Relaxed crystal structures

MgNpO4 (Cmmm), relaxed in r2SCAN:
{"group": "Cmmm", "cell": {"a": 6.486, "b": 6.642, "c": 3.44}, "sites": [["Mg", "2a", 0, 0, 0], ["Np", "2c", 0.5, 0, 0.5], ["O", "4h", 0.2036, 0, 0.5], ["O", "4i", 0, 0.3067, 0]]}

MgNiF4 (Cmmm), relaxed in r2SCAN:
{"group": "Cmmm", "cell": {"a": 6.539, "b": 6.573, "c": 3.061}, "sites": [["Mg", "2a", 0, 0, 0], ["Ni", "2c", 0.5, 0, 0.5], ["F", "4h", 0.195, 0, 0.5], ["F", "4i", 0, 0.3016, 0]]}

LiCoF4 (Cmmm), relaxed in r2SCAN:
{"group": "Cmmm", "cell": {"a": 6.313, "b": 6.542, "c": 3.042}, "sites": [["Li", "2a", 0, 0, 0], ["Co", "2c", 0.5, 0, 0.5], ["F", "4h", 0.2112, 0, 0.5], ["F", "4i", 0, 0.3061, 0]]}

LiGaF4 (Cmmm), no spin, relaxed in r2SCAN:
{"group": "Cmmm", "cell": {"a": 6.278, "b": 6.668, "c": 2.981}, "sites": [["Li", "2a", 0, 0, 0], ["Ga", "2c", 0.5, 0, 0.5], ["F", "4h", 0.2085, 0, 0.5], ["F", "4i", 0, 0.3126, 0]]}

LiNiF4 (Cmmm), relaxed in r2SCAN:
{"group": "Cmmm", "cell": {"a": 6.128, "b": 6.574, "c": 2.973}, "sites": [["Li", "2a", 0, 0, 0], ["Ni", "2c", 0.5, 0, 0.5], ["F", "4h", 0.2109, 0, 0.5], ["F", "4i", 0, 0.3127, 0]]}

LiCuF4 (Cmmm), relaxed in r2SCAN:
{"group": "Cmmm", "cell": {"a": 6.262, "b": 6.759, "c": 2.93}, "sites": [["Li", "2a", 0, 0, 0], ["Cu", "2c", 0.5, 0, 0.5], ["F", "4h", 0.2045, 0, 0.5], ["F", "4i", 0, 0.3159, 0]]}

CoVO4 (Cmmm), relaxed in r2SCAN:
{"group": "Cmmm", "cell": {"a": 6.24, "b": 6.161, "c": 2.822}, "sites": [["V", "2a", 0, 0, 0], ["Co", "2c", 0.5, 0, 0.5], ["O", "4h", 0.1988, 0, 0.5], ["O", "4i", 0, 0.3027, 0]]}

CoVO4 (Cmmm), relaxed in HSE06:
{"group": "Cmmm", "cell": {"a": 6.232, "b": 6.108, "c": 2.834}, "sites": [["V", "2a", 0, 0, 0], ["Co", "2c", 0.5, 0, 0.5], ["O", "4h", 0.1945, 0, 0.5], ["O", "4i", 0, 0.2996, 0]]}

LiCuF4 (Cmmm), relaxed in HSE06:
{"group": "Cmmm", "cell": {"a": 6.269, "b": 7.045, "c": 2.922}, "sites": [["Li", "2a", 0, 0, 0], ["Cu", "2c", 0.5, 0, 0.5], ["F", "4h", 0.2053, 0, 0.5], ["F", "4i", 0, 0.3244, 0]]}
